Relaxed structures: amorphous P5Te52Se43

A learned potential made each cell by melting and quenching, and DFT then relaxed it at 0 K.

A cell of the glass, with its volume free (P4Se43Te52), relaxed in r2SCAN+rVV10:
99
Lattice="14.9755 0 0 0 14.9755 0 0 0 14.9755" pbc="T T T"
Se 10.368 1.467 0.298
Te 3.308 7.964 0.452
Te 11.823 5.096 0.824
Se 1.24 6.471 0.998
Se 13.482 12.643 1.005
Te 5.864 10.648 1.111
Te 9.88 7.163 1.226
P 11.799 11.21 1.233
Se 0.838 14.945 1.18
Te 3.327 0.948 1.35
Te 6.888 14.145 1.338
Se 9.905 12.147 1.707
Se 14.309 1.472 2.036
Se 11.284 2.895 1.979
Te 2.792 3.504 2.102
Te 7.585 1.721 2.34
Te 7.206 5.97 2.316
Se 12.511 9.749 2.741
Se 0.835 10.414 2.835
Se 4.777 6.432 3.292
Te 3.147 12.148 3.308
Te 13.504 6.508 3.374
Te 10.207 8.49 3.65
Te 6.307 9.924 3.752
Te 0.627 13.16 3.927
Te 4.591 14.474 4.14
Se 13.885 4.169 4.337
Te 14.027 0.9 4.636
Se 4.56 3.008 4.602
Se 1.554 9.003 4.554
Te 7.789 12.078 4.845
Se 1.582 0.495 4.956
Te 7.962 1.245 5.018
P 4.23 5.085 5.032
Se 8.143 7.207 5.097
Te 12.031 11.989 5.074
Se 10.379 4.488 5.263
Se 2.138 5.708 5.338
Se 10.478 1.035 5.428
Te 14.295 8.137 5.473
Se 12.48 4.163 6.247
Te 5.059 12.746 6.391
P 9.661 6.312 6.457
Te 14.491 12.068 6.461
Te 10.464 13.703 6.615
Te 9.176 10.445 6.658
Te 1.178 3.549 6.817
P 6.981 4.265 6.946
Se 5.229 5.753 6.953
Se 11.17 7.549 7.298
Te 2.429 13.362 7.6
Te 6.893 9.321 7.803
Se 14.765 1.177 7.882
Te 1.314 7.875 8.147
Se 6.507 13.977 8.052
Te 4.494 1.672 8.235
Se 8.467 5.467 8.206
Te 10.544 1.914 8.802
Se 6.595 2.964 8.82
Se 2.769 3.578 8.775
Te 13.963 9.139 9.013
Te 12.843 13.087 9.041
Te 3.442 11.243 9.052
Te 13.353 2.256 9.614
Se 2.594 8.346 10.343
Te 6.671 10.2 10.396
Se 9.421 7.741 10.468
Te 5.39 12.863 10.473
Te 14.868 12.078 10.645
Te 2.557 0.187 10.697
Se 9.288 11.786 10.738
Te 10.926 9.706 10.906
Se 10.998 13.48 10.936
Se 13.565 7.528 10.95
Se 10.052 2.914 11.084
Se 0.39 3.363 11.21
Se 11.528 4.756 11.312
Te 2.283 6.141 11.62
Te 4.913 5.393 11.659
Te 7.235 0.146 12.132
Se 3.701 1.823 12.317
Te 0.439 14.234 12.305
Se 2.9 10.771 12.443
Se 8.681 6.684 12.506
Te 13.633 4.29 12.789
Se 14.71 8.658 12.788
Se 4.946 11.832 13.009
Te 6.61 7.968 13.209
Te 12.409 13.243 13.533
Se 5.156 0.573 13.659
Te 12.396 1.045 13.696
Se 11.534 10.123 14.174
Te 8.661 13.718 14.241
Te 4.608 4.533 14.363
Se 13.141 8.377 14.465
Te 8.128 9.811 14.758
Te 1.944 10.29 14.758
Te 7.265 4.296 14.948
Se 1.377 4.382 14.895

A cell of the glass, with its volume free (P6Se43Te52), relaxed in r2SCAN+rVV10:
101
Lattice="14.9825 0 0 0 14.9825 0 0 0 14.9825" pbc="T T T"
Se 7.068 6.353 0.12
Te 12.972 9.07 0.058
Te 7.399 1.543 0.256
Se 0.474 12.898 0.448
Te 6.138 11.343 0.752
Se 11.639 12.171 1.086
Te 9.462 4.202 1.422
Te 0.638 7.344 1.474
Te 3.269 4.737 1.576
Te 13.305 1.048 1.737
Te 2.206 9.842 1.842
Te 3.853 12.534 1.834
Te 12.199 4.835 1.933
Se 10.762 0.78 1.97
Te 8.179 12.541 2.311
Te 7.327 0.142 2.654
Te 11.639 7.904 2.708
Se 4.05 8.4 2.805
Te 0.365 13.172 2.97
Se 1.483 2.315 3.332
Te 5.117 3.871 3.337
Te 11.164 13.599 3.283
Te 7.457 7.343 3.424
Se 10.587 10.103 3.538
Se 8.567 4.992 3.638
Te 1.747 6.539 3.906
Te 14.665 10.594 3.928
Se 13.331 2.064 4.193
Te 3.754 1.57 4.304
Te 4.526 12.978 4.492
Se 14.452 5.536 4.672
P 0.286 1.007 4.767
Te 13.31 7.781 5.266
Te 12.249 11.025 5.306
Te 4.74 9.082 5.48
Se 3.185 11.074 5.503
Se 8.217 11.054 5.809
Se 6.664 1.247 5.871
Te 9.788 2.899 6.045
Te 8.546 8.008 6.004
Te 10.98 0.401 6.075
P 7.61 14.088 6.157
Se 14.138 13.711 6.601
Te 12.093 4.253 6.802
Se 0.617 1.826 6.922
Te 2.456 3.649 6.904
Se 5.132 5.789 7.138
Se 8.824 5.708 7.178
P 7.071 11.204 7.642
Se 6.044 13.253 7.625
Se 1.472 9.076 7.717
Se 9.26 14.337 7.677
Se 5.457 1.947 7.758
Se 14.408 7.906 7.795
Se 5.574 9.642 8.059
Te 1.34 14.106 8.061
P 6.846 5.601 8.34
Te 10.2 9.82 8.372
Se 12.714 13.738 8.499
Te 1 5.061 8.809
Te 13.17 11.34 9.236
Te 7.26 3.075 9.345
Te 11.804 4.013 9.508
Se 8.36 11.291 9.55
Te 0.997 11.585 9.574
Te 2.804 7.875 9.708
Se 13.382 2.032 9.955
Se 3.626 14.273 9.967
Se 7.07 6.876 10.136
Te 10.944 7.953 10.264
Te 9.741 0.879 10.838
Se 1.754 3.482 10.754
Te 4.023 10.127 10.837
Te 13.618 8.51 10.934
Se 5.395 2.878 10.995
Te 8.766 4.944 11.41
P 14.599 3.173 11.505
Se 11.327 14.085 11.541
Te 7.318 14.493 11.693
Se 0.591 13.119 11.752
P 2.651 13.953 11.873
Te 6.939 9.417 12.492
Se 10.094 2.707 12.578
Te 3.662 6.359 12.659
Se 13.359 10.298 12.714
Te 9.949 11.675 12.743
Se 2.261 0.999 12.976
Se 14.933 1.449 13.004
Te 6.491 4.471 13.111
Se 12.876 5.581 13.079
Se 1.587 7.782 13.22
Se 4.036 12.852 13.224
Te 2.693 10.24 13.327
Se 8.481 13.557 13.685
Te 11.21 7.208 13.994
Se 3.981 3.47 14.32
Se 8.819 9.768 14.25
Te 5.309 8.082 14.415
Te 13.071 13.587 14.575
Te 4.707 1.046 14.814
Se 13.153 3.815 14.843

A cell of the glass, with its volume free (P4Se43Te52), relaxed in r2SCAN+rVV10:
99
Lattice="14.8458 0 0 0 14.8458 0 0 0 14.8458" pbc="T T T"
Te 4.962 11.508 0.133
Te 1.289 5.121 0.324
Te 13.43 7.009 0.481
Te 4.427 3.165 0.769
Se 4.794 7.123 0.787
Se 13.602 12.979 1.009
P 0.709 0.971 1.392
Se 2.108 13.989 1.581
Te 6.795 2.271 1.749
Se 6.903 6.261 1.728
Se 11.397 8.017 1.846
Se 12.141 1.347 1.925
Te 9.576 4.325 1.992
Se 6.089 14.622 1.953
Te 13.812 4.734 2.081
Se 8.639 10.74 2.109
Te 1.448 7.835 2.205
Se 10.296 14.769 2.328
P 13.877 14.762 2.424
Te 4.023 8.954 2.517
Se 14.066 11.319 2.634
Te 3.861 0.169 3.178
Te 11.242 6.112 3.579
Te 6.895 9.765 3.551
Te 3.852 4.868 3.819
Te 11.85 10.798 3.783
Te 5.314 12.139 4.054
Se 9.127 3.001 4.18
Te 6.448 5.681 4.2
Se 1.549 2.298 4.317
Te 0.669 8.201 4.772
Se 3.286 10.842 4.775
Se 11.465 3.371 5.11
Se 9.592 9.124 5.3
Te 0.154 13.664 5.287
Te 8.637 13.067 5.371
Te 11.49 13.146 5.413
Te 4.167 2.714 5.77
P 0.328 2.562 6.107
Se 12.435 7.248 6.127
Se 13.878 4.296 6.155
Se 13.773 0.799 6.328
Te 2.634 6.669 6.259
Se 6.268 3.923 6.816
P 10.452 7.806 6.849
Te 7.114 9.365 6.951
Se 8.931 6.185 7.093
Te 13.8 10.135 7.308
Te 10.132 3.39 7.358
Te 4.787 14.782 7.375
Se 7.871 11.855 7.489
Te 3.223 10.745 7.744
Te 8.03 0.359 7.767
Te 0.562 12.367 7.755
Te 11.268 11.099 7.897
Se 10.567 0.843 7.982
Se 1.666 2.759 8.024
Te 5.274 5.94 8.019
Se 1.585 7.996 8.221
Se 5.334 9.424 8.775
Se 14.678 6.383 8.918
Se 10.643 8.779 8.932
Se 11.709 4.405 9.017
Te 2.558 14.781 9.119
Se 14.687 2.78 9.553
Se 12.922 13.617 9.678
Se 7.783 2.099 9.807
Te 5.239 2.099 9.984
Te 9.607 5.9 10.02
Se 2.176 10.88 10.191
Te 4.572 4.733 10.545
Te 14.593 0.507 10.742
Se 7.75 7.906 10.884
Te 5.924 12.077 10.957
Se 3.042 12.946 10.955
Te 8.601 10.879 11.208
Te 14.478 7.111 11.291
Te 13.211 9.65 11.338
Te 9.441 13.568 11.448
Se 11.921 12.943 11.704
Te 10.6 2.222 11.804
Se 4.403 8.191 11.885
Te 11.329 6.131 12.486
Se 12.326 3.746 12.834
Se 1.089 4.119 12.799
Se 4.97 3.046 13.025
Te 2.015 1.769 13.069
Te 6.628 7.553 13.181
Te 7.52 4.341 13.253
Te 5.84 13.533 13.285
Te 2.404 8.467 13.409
Se 8.888 2.118 13.69
Te 13.973 9.913 13.938
Se 14.758 0.715 14.099
Te 8.659 10.237 14.133
Te 2.346 11.164 14.14
Se 9.406 6.056 14.176
Se 10.701 11.725 14.543
Te 9.651 14.1 14.794

A cell of the glass, with its volume free (P6Se43Te52), relaxed in r2SCAN+rVV10:
101
Lattice="15.0342 0 0 0 15.0342 0 0 0 15.0342" pbc="T T T"
Se 11.471 6.95 0.128
Te 4.803 12.692 0.102
Se 6.964 1.071 0.428
P 13.256 12.477 0.434
Se 4.075 3.026 0.544
Se 13.602 14.745 0.593
Te 0.547 5.123 0.688
Te 9.194 8.142 0.746
Te 0 7.92 0.849
Te 8.899 14.404 0.966
Se 11.111 11.942 1.051
Se 14.828 11.321 1.274
Te 3.271 5.596 1.444
Se 6.582 9.339 1.533
Se 3.04 10.19 1.663
Te 8.823 4.059 1.917
Se 6.271 5.735 1.911
Se 10.851 2.336 1.969
P 11.75 10.648 2.806
Te 1.962 0.836 2.863
Te 12.923 3.667 2.894
Te 14.136 0.362 2.99
Te 2.447 8.044 3.001
Te 4.881 2.158 3.061
P 6.523 7.622 3.114
Se 9.644 9.859 3.07
Te 11.366 6.046 3.186
Te 3.371 11.994 3.391
Se 8.312 14.396 3.395
Te 13.503 7.701 3.634
Te 6.063 11.643 4.068
Se 4.696 7.775 4.41
Se 11.939 12.329 4.362
Te 9.88 1.144 4.613
Se 3.91 3.848 4.622
Te 0.045 5.191 4.833
Te 8.49 4.072 5.175
Se 2.414 0.183 5.335
Se 0.144 12.371 5.64
P 13.254 11.07 5.719
Te 10.397 8.756 5.783
Se 7.69 6.426 5.952
Se 11.975 3.013 6.149
Te 5.975 0.31 6.325
Te 14.626 2.742 6.331
Se 13.555 6.447 6.48
Se 8.629 10.464 6.546
Te 2.711 2.437 6.616
Se 1.959 7.648 6.634
Te 5.547 12.629 6.567
Te 8.615 0.351 7.103
Te 3.024 9.86 7.368
Se 6.789 9.322 7.506
Se 12.217 11.606 7.671
Te 1.106 11.762 7.933
Te 7.622 3.42 8.059
Se 7.237 6.004 8.223
Se 11.242 8.077 8.158
Te 11.296 4.165 8.415
Te 2.151 5.79 8.402
Te 14.487 14.84 8.511
Te 14.38 4.914 8.633
P 12.946 9.649 8.583
Se 1.798 0.801 8.779
Se 11.235 1.667 9.296
Te 6.607 10.329 9.905
Te 4.426 14.461 9.882
Te 7.206 13.907 10.059
Se 13.846 6.936 10.373
Te 9.697 10.01 10.376
Se 6.947 3.072 10.567
Te 1.211 3.15 10.663
Te 4.32 3.223 10.668
Se 12.397 10.17 10.687
Se 10.498 5.335 11.02
Te 5.387 7.961 11.015
Se 14.207 14.33 10.96
Te 9.766 1.525 11.299
Se 7.627 6.837 11.482
Te 2.729 11.51 11.487
P 12.363 6.072 11.839
Te 13.709 1.674 12.017
Te 0.766 9.705 12.131
Te 3.648 0.647 12.255
Te 1.11 5.317 12.505
Te 3.96 5.372 12.501
Se 7.445 14.008 12.576
Se 9.605 10.742 12.807
Te 10.632 13.117 12.823
Se 12.053 7.96 13.044
Se 13.333 4.574 13.132
Se 11.496 1.17 13.237
Se 13.092 12.293 13.237
Se 6.478 11.948 13.384
Se 7.496 2.347 13.614
Te 2.499 13.307 13.626
Se 1.941 8.384 13.957
Te 7.242 6.498 14.103
Te 9.353 4.176 14.21
Te 5.433 8.754 14.275
Te 1.885 1.97 14.834

A cell of the glass, with its volume free (P4Se43Te52), relaxed in r2SCAN+rVV10:
99
Lattice="14.8458 0 0 0 14.8458 0 0 0 14.8458" pbc="T T T"
Te 7.229 5.787 0.045
Te 4.076 9.099 0.139
Te 4.033 4.807 0.157
Te 11.385 11.465 0.62
Se 4.135 2.261 0.708
Se 8 3.389 0.768
Se 11.336 4.985 0.896
Te 9.756 6.999 1.053
Te 3.965 13.614 1.202
Se 11.207 14.049 1.158
Se 1.05 8.297 1.335
Te 13.61 6.713 1.385
Te 13.062 2.28 1.571
Se 14.301 11.982 1.704
Se 7.095 9.378 1.935
Te 8.831 14.005 2.115
Te 2.207 0.188 2.775
Te 5.53 3.075 2.806
Se 0.345 2.889 2.972
Te 0.632 9.981 3.133
Te 9.233 10.075 3.223
Se 2.632 6.211 3.264
Te 5.757 12.53 3.285
Te 11.163 3.018 3.441
Te 6.697 7.266 3.436
Te 13.907 13.473 3.793
Se 12.336 8.353 4.204
Te 3.477 4.016 4.457
Se 3.976 9.794 4.528
Te 14.228 4.611 4.598
Te 8.179 3.695 4.768
Se 10.99 6.537 4.823
Te 11.638 12.041 4.755
Se 9.814 13.796 4.796
Te 2.13 13.243 4.892
Te 2.4 7.877 5.185
Te 7.881 11.263 5.308
Se 4.711 13.738 5.262
Se 11.78 1.647 5.482
Te 6.964 1.276 5.575
Te 6.168 8.894 5.663
Te 6.959 5.636 6.295
P 13.058 8.735 6.395
Se 14.523 10.475 6.354
Te 2.227 1.369 6.48
Se 13.549 3.096 6.467
Te 9.344 7.548 6.685
Se 14.197 6.976 7.008
Se 13.358 13.956 7.083
Se 8.362 0.404 7.511
Se 11.298 9.406 7.493
Se 5.639 11.19 7.828
Te 2.254 3.885 7.877
Te 10.025 3.578 8.045
P 14.111 12.133 8.029
Se 1.469 12.414 8.309
Te 4.959 2.89 8.507
Se 9.132 11.737 8.684
Te 0.969 0.308 8.863
P 7.27 10.641 9.137
Se 11.97 2.299 9.23
Se 7.669 8.424 9.153
Se 5.665 5.12 9.517
Se 2.643 6.616 9.503
Te 7.692 1.861 9.581
Se 10.071 5.605 9.577
Te 13.038 6.42 9.69
Se 13.042 11.405 9.718
Te 11.429 14.744 9.724
Se 0.932 2.874 9.843
Te 0.605 8.05 9.912
Se 6.554 14.528 10.565
Te 3.96 10.471 10.886
Te 2.57 14.085 10.965
Se 6.809 11.267 11.296
Te 9.538 11.456 11.398
Te 4.749 7.926 11.507
Te 9.136 8.141 11.646
Se 5.543 4.758 11.837
Te 8.884 5.294 11.921
Se 3.301 1.44 11.989
Se 12.596 6.106 12.27
Te 10.612 0.084 12.411
Se 14.142 12.707 12.393
Te 2.983 4.82 12.485
Se 0.667 8.159 12.51
P 14.787 5.937 12.557
Te 5.561 0.374 12.788
Te 14.454 1.608 12.775
Se 11.981 2.158 13.095
Te 13.288 10.585 13.413
Te 8.239 1.973 13.521
Se 6.222 8.593 13.566
Te 3.487 11.405 13.633
Se 10.626 8.473 14.004
Te 8.752 11.157 14.26
Se 7.931 13.571 14.393
Te 0.074 14.259 14.403
Se 0.17 5.265 14.689

A cell of the glass, with its volume free (P6Se43Te52), relaxed in r2SCAN+rVV10:
101
Lattice="15.0544 0 0 0 15.0544 0 0 0 15.0544" pbc="T T T"
Te 8.163 2.534 0.098
Se 5.765 4.607 0.34
Te 4.55 13.757 0.362
Se 0.734 14.536 0.609
Se 9.503 4.525 0.876
Se 8.28 13.482 0.965
Te 12.651 6.29 1.398
Te 6.832 8.608 1.503
Se 1.139 10.75 1.55
Te 13.218 2.736 1.552
Te 13.45 15.017 1.611
Se 9.626 10.457 1.964
Te 1.942 13.067 2.326
Te 2.757 8.148 2.47
Se 14.704 5.585 2.73
Te 11.704 11.84 2.782
Se 3.832 5.837 2.97
Te 7.4 6.204 2.98
Se 2.783 2.53 3.123
Te 13.434 9.683 3.431
Te 4.8 11.392 3.675
Se 6.422 1.732 3.774
Se 9.896 3.436 4.234
Te 10.169 7.422 4.215
Te 0.627 7.455 4.208
Se 2.931 0.506 4.284
Te 14.447 14.966 4.627
Te 13.933 2.629 4.698
Te 1.521 3.875 4.922
Se 6.286 7.523 4.885
Te 6.611 13.021 4.893
P 5.167 0.336 4.967
P 4.268 6.435 5.118
Te 11.005 1.441 5.264
Te 7.321 3.776 5.272
Te 8.457 10.764 5.324
Te 0.373 11.661 5.263
Se 12.155 8.806 5.422
Te 10.506 12.668 5.701
Te 3.874 9.853 5.872
Se 4.767 4.441 6.096
Te 9.946 5.609 6.319
Se 14.092 5.676 6.38
Se 2.211 13.167 6.45
Se 5.009 0.955 7.165
Se 8.383 0.491 7.311
Te 0.615 14.998 7.287
Se 1.406 8.361 7.54
Se 9.945 7.976 7.628
Te 12.396 2.158 7.724
Te 14.849 10.423 7.681
Te 7.42 9.914 7.895
Te 1.722 2.87 8.012
P 0.21 6.448 7.989
Te 4.93 11.234 7.961
Se 9.738 13.703 7.97
P 6.534 14.45 8.025
Se 2.206 5.493 8.368
Te 6.1 6.424 8.504
Te 12.973 13.227 9.057
Te 11.714 10.787 9.257
Se 14.866 2.751 9.534
Te 6.172 3.792 9.492
Se 10.876 1.834 9.696
Se 13.927 6.644 9.744
Se 2.05 14.187 9.999
Te 10.39 4.402 10.088
Te 9.873 7.694 10.173
Se 6.616 15.001 10.261
Te 6.871 8.079 10.572
Te 0.718 9.781 10.982
Se 4.194 9.072 11.14
Te 15.023 13.064 11.052
Te 5.518 12.865 11.173
Te 9.766 11.133 11.321
Te 8.019 4.181 11.475
Te 0.868 7.028 11.484
Se 4.365 5.422 12.048
Se 3.381 13.896 11.997
Te 13.242 10.061 12.125
Te 9.993 13.727 12.077
Se 2.161 2.327 12.185
Te 13.541 0.48 12.582
Se 14.402 3.943 12.711
Te 3.492 7.71 13.145
Se 4.174 2.075 13.382
Se 12.151 13.617 13.489
Se 10.166 5.431 13.784
Te 9.737 7.942 13.827
Te 11.993 2.54 13.946
P 0.901 2.961 13.987
P 4.235 4.263 13.971
Te 14.007 6.775 14.05
Se 7.199 7.971 14.127
Te 2.094 10.664 14.181
Se 6.862 14.286 14.36
Se 14.071 9.364 14.463
Se 10.205 0.884 14.896
Se 2.218 4.724 14.906
Se 4.495 11.225 14.911
Se 9.299 11.572 14.98
